Relaxed structures: Mg2NiS4

In Mg2NiS4, a fraction x of the Ni atoms was replaced by Pt. Every composition used one cell of 14 atoms with 2 of these sites, and the atoms and the lattice relaxed.

Mg2NiS4 (Imma), relaxed in PBEsol (VASP):
{"group": "Imma", "cell": {"a": 6.875, "b": 7.202, "c": 10.477}, "sites": [["Mg", "4d", 0.25, 0.25, 0.75], ["Mg", "4e", 0, 0.25, 0.1438], ["Ni", "4b", 0, 0, 0.5], ["S", "8h", 0, 0.0072, 0.7154], ["S", "8i", 0.2156, 0.25, 0.5048]]}

Mg4NiPtS8 (C2/m), relaxed in PBEsol (VASP):
{"group": "C2/m", "cell": {"a": 12.681, "b": 6.995, "c": 7.287, "beta": 124.23}, "sites": [["Mg", "4e", 0.25, 0.25, 0], ["Mg", "4i", 0.1447, 0, 0.4035], ["Ni", "2b", 0, 0.5, 0], ["Pt", "2d", 0, 0.5, 0.5], ["S", "4i", 0.2155, 0.5, 0.2039], ["S", "4i", 0.2255, 0.5, 0.736], ["S", "8j", 0.0044, 0.2818, 0.7579]]}

Mg2PtS4 (Imma), relaxed in PBEsol (VASP):
{"group": "Imma", "cell": {"a": 7.165, "b": 7.366, "c": 10.436}, "sites": [["Mg", "4d", 0.25, 0.25, 0.75], ["Mg", "4e", 0, 0.25, 0.3531], ["Pt", "4a", 0, 0, 0], ["S", "8h", 0, 0.0174, 0.772], ["S", "8i", 0.2161, 0.25, 0.9972]]}
